Relaxed structures: I4/m Hf5Te4(110) on F-43m BP(110)

3 cells of Hf5Te4(110) on 6 of BP(110), with [1-1-3] along [1-1-4]; the film is strained by +4.0% and −2.1% in the plane and −0.3% along its normal. The learned potential PET-MAD placed the film on the substrate, for up to three pairs of terminations. DFT then relaxed up to 6 Å on each side of the interface, with the rest of the substrate held and the rest of the film rigid, and the same atoms of each slab alone.

The interface (84 B, 30 Hf, 84 P and 24 Te atoms), relaxed in r2SCAN+rVV10:
222
Lattice="3.201 9.0539 0 -9.6031 0 0 0 0 50.4" pbc="T T F"
P -6.402 1.087 7.248
P -3.201 1.087 7.248
P 0.001 1.087 7.248
P -6.402 5.614 7.248
P -3.201 5.614 7.248
P 0 5.614 7.248
B -8.002 2.029 7.718
B -4.801 2.029 7.718
B -1.599 2.029 7.718
B -4.8 6.556 7.718
B -1.599 6.556 7.718
B 1.602 6.556 7.718
B -6.402 0.004 8.966
B -3.201 0.004 8.966
B 0 0.004 8.966
P -8.002 3.427 8.989
P -4.801 3.427 8.989
P -1.6 3.427 8.989
B -6.402 4.531 8.966
B -3.201 4.531 8.966
B 0 4.531 8.966
P -4.801 7.954 8.989
P -1.6 7.954 8.989
P 1.601 7.954 8.989
P -6.401 1.128 10.586
P -3.2 1.128 10.586
P 0.001 1.128 10.586
B -8.002 2.262 10.599
B -4.801 2.262 10.599
B -1.599 2.262 10.599
P -6.401 5.655 10.586
P -3.2 5.655 10.586
P 0.001 5.655 10.586
B -4.801 6.789 10.599
B -1.599 6.789 10.599
B 1.602 6.789 10.599
B -6.402 0 12.193
B -3.201 0 12.193
B 0 0 12.193
P -8.003 3.395 12.193
P -4.802 3.395 12.193
P -1.6 3.395 12.193
B -6.402 4.527 12.193
B -3.201 4.527 12.193
B 0 4.527 12.193
P -4.802 7.922 12.193
P -1.6 7.922 12.193
P 1.601 7.922 12.193
P -6.402 1.132 13.793
P -3.201 1.132 13.793
P 0 1.132 13.793
B -8.003 2.264 13.793
B -4.802 2.264 13.793
B -1.601 2.264 13.793
P -6.402 5.659 13.793
P -3.201 5.659 13.793
P 0 5.659 13.793
B -4.802 6.79 13.793
B -1.6 6.79 13.793
B 1.601 6.79 13.793
B -6.402 0 15.394
B -3.201 0 15.394
B 0 0 15.394
P -8.003 3.395 15.394
P -4.802 3.395 15.394
P -1.6 3.395 15.394
B -6.402 4.527 15.394
B -3.201 4.527 15.394
B 0 4.527 15.394
P -4.802 7.922 15.394
P -1.6 7.922 15.394
P 1.601 7.922 15.394
P -6.402 1.132 16.994
P -3.201 1.132 16.994
P 0 1.132 16.994
B -8.003 2.264 16.994
B -4.802 2.264 16.994
B -1.601 2.264 16.994
P -6.402 5.659 16.994
P -3.201 5.659 16.994
P 0 5.659 16.994
B -4.802 6.79 16.994
B -1.6 6.79 16.994
B 1.601 6.79 16.994
B -6.402 0 18.595
B -3.201 0 18.595
B 0 0 18.595
P -8.003 3.395 18.595
P -4.802 3.395 18.595
P -1.6 3.395 18.595
B -6.402 4.527 18.595
B -3.201 4.527 18.595
B 0 4.527 18.595
P -4.802 7.922 18.595
P -1.6 7.922 18.595
P 1.601 7.922 18.595
P -6.402 1.132 20.195
P -3.201 1.132 20.195
P 0 1.132 20.195
B -8.003 2.264 20.195
B -4.802 2.264 20.195
B -1.601 2.264 20.195
P -6.402 5.659 20.195
P -3.201 5.659 20.195
P 0 5.659 20.195
B -4.802 6.79 20.195
B -1.6 6.79 20.195
B 1.601 6.79 20.195
B -6.402 0 21.796
B -3.201 0 21.796
B 0 0 21.796
P -8.003 3.395 21.796
P -4.802 3.395 21.796
P -1.6 3.395 21.796
B -6.402 4.527 21.796
B -3.201 4.527 21.796
B 0 4.527 21.796
P -4.802 7.922 21.796
P -1.6 7.922 21.796
P 1.601 7.922 21.796
P -6.41 1.13 23.409
P -3.202 1.134 23.4
P -0.002 1.129 23.399
B -8.01 2.266 23.396
B -4.806 2.26 23.394
B -1.597 2.263 23.399
P -6.404 5.661 23.396
P -3.201 5.655 23.398
P -0.003 5.662 23.404
B -4.802 6.787 23.388
B -1.604 6.791 23.399
B 1.599 6.793 23.401
B -0.003 0.001 24.998
P -8.016 3.405 24.995
P -4.81 3.382 25.002
P -1.588 3.384 25.013
B -6.41 4.515 24.985
B -3.197 4.5 24.992
B -0.003 4.549 25.017
P -4.816 7.915 24.982
P -1.612 7.924 25.005
P 1.604 7.923 25.011
B -0.003 9.037 24.991
B -3.217 9.051 25.021
P -6.43 1.143 26.634
P -3.199 1.132 26.61
P 0.024 1.1 26.63
B -4.823 2.224 26.578
B -1.582 2.206 26.604
B -8.021 2.267 26.568
P -6.429 5.659 26.617
P -3.224 5.688 26.578
P 0.008 5.696 26.637
B -4.813 6.752 26.551
B -1.614 6.792 26.605
B 1.598 6.817 26.632
B -6.439 4.25 27.911
B -3.285 4.34 27.904
B 0.066 8.839 27.961
P -1.615 3.448 28.11
P -4.74 7.887 28.113
B -9.49 0.011 28.231
B -6.451 0.017 28.198
B -0.045 4.554 28.153
P -1.624 7.96 28.221
P -8.086 3.315 28.284
P -4.844 3.272 28.278
P 1.697 7.934 28.306
Hf -8.224 1.256 30.153
Hf -3.043 7.689 30.333
Hf -0.54 4.159 30.419
Te -1.571 1.454 30.697
Te -3.426 4.788 30.671
Te -5.902 7.558 30.865
Te -5.375 1.159 31.349
Te -0.15 7.02 31.296
Te -7.476 4.071 31.442
Hf -3.215 2.685 32.679
Hf -5.293 5.6 32.732
Hf 1.975 8.599 32.773
Hf 0.017 2.527 33.087
Hf -4.319 8.724 33.106
Hf -2.151 5.684 33.155
Hf -1.179 8.583 33.531
Hf -6.44 2.586 33.607
Hf 0.948 5.587 33.569
Te -2.218 1.115 34.918
Te -6.461 7.105 34.929
Te -4.302 4.102 34.951
Hf -8.949 0.837 35.547
Hf -1.48 3.855 35.547
Hf -3.614 6.873 35.547
Te -6.037 0.627 35.651
Te -8.171 3.645 35.651
Te -0.701 6.663 35.651
Te -0.444 0.059 38.12
Te -2.578 3.076 38.12
Te -4.712 6.094 38.12
Hf 0.332 2.868 38.227
Hf -1.802 5.886 38.227
Hf -3.936 8.904 38.227
Te -6.442 2.619 38.896
Te 1.027 5.637 38.896
Te -1.107 8.655 38.896
Hf -2.148 1.118 40.215
Hf -4.282 4.136 40.215
Hf -6.416 7.154 40.215
Hf -8.575 1.099 40.578
Hf -1.106 4.117 40.578
Hf -3.24 7.135 40.578
Hf -5.402 1.085 41.13
Hf -7.536 4.103 41.13
Hf -0.067 7.121 41.13
Te -3.298 2.571 42.477
Te -5.432 5.588 42.477
Te 2.037 8.607 42.477
Hf -0.445 2.324 42.756
Hf -2.579 5.342 42.756
Hf -4.713 8.36 42.756
Te -7.199 2.078 43.186
Te 0.27 5.096 43.186
Te -1.864 8.114 43.186

The strained slab of I4/m Hf5Te4(110) alone (30 Hf and 24 Te atoms), relaxed in r2SCAN+rVV10:
54
Lattice="3.201 9.0539 0 -9.6031 0 0 0 0 25.92" pbc="T T F"
Te -1.514 1.564 6.667
Te -3.648 4.582 6.667
Te -5.783 7.599 6.667
Hf -8.272 1.312 7.099
Hf -0.803 4.33 7.099
Hf -2.937 7.349 7.099
Te -5.421 1.064 7.4
Te -7.555 4.082 7.4
Te -0.086 7.1 7.4
Hf -3.313 2.555 8.728
Hf -5.447 5.573 8.728
Hf 2.022 8.591 8.728
Hf -0.109 2.558 9.274
Hf -2.243 5.576 9.274
Hf -4.377 8.594 9.274
Hf -6.511 2.557 9.648
Hf 0.958 5.575 9.648
Hf -1.176 8.593 9.648
Te -2.236 1.054 10.95
Te -4.37 4.072 10.95
Te -6.504 7.09 10.95
Hf -9.004 0.797 11.628
Hf -1.535 3.815 11.628
Hf -3.669 6.833 11.628
Te -6.092 0.587 11.732
Te -8.226 3.605 11.732
Te -0.757 6.623 11.732
Te -0.5 0.018 14.201
Te -2.634 3.036 14.201
Te -4.768 6.054 14.201
Hf 0.277 2.828 14.308
Hf -1.857 5.846 14.308
Hf -3.991 8.864 14.308
Te -6.497 2.579 14.977
Te 0.972 5.597 14.977
Te -1.162 8.615 14.977
Hf -2.204 1.078 16.296
Hf -4.338 4.096 16.296
Hf -6.472 7.114 16.296
Hf -8.631 1.058 16.659
Hf -1.162 4.077 16.659
Hf -3.296 7.095 16.659
Hf -5.458 1.045 17.211
Hf -7.592 4.063 17.211
Hf -0.123 7.081 17.211
Te -3.353 2.53 18.559
Te -5.487 5.548 18.559
Te 1.982 8.566 18.559
Hf -0.501 2.284 18.838
Hf -2.635 5.302 18.838
Hf -4.769 8.32 18.838
Te -7.254 2.038 19.267
Te 0.215 5.056 19.267
Te -1.919 8.074 19.267
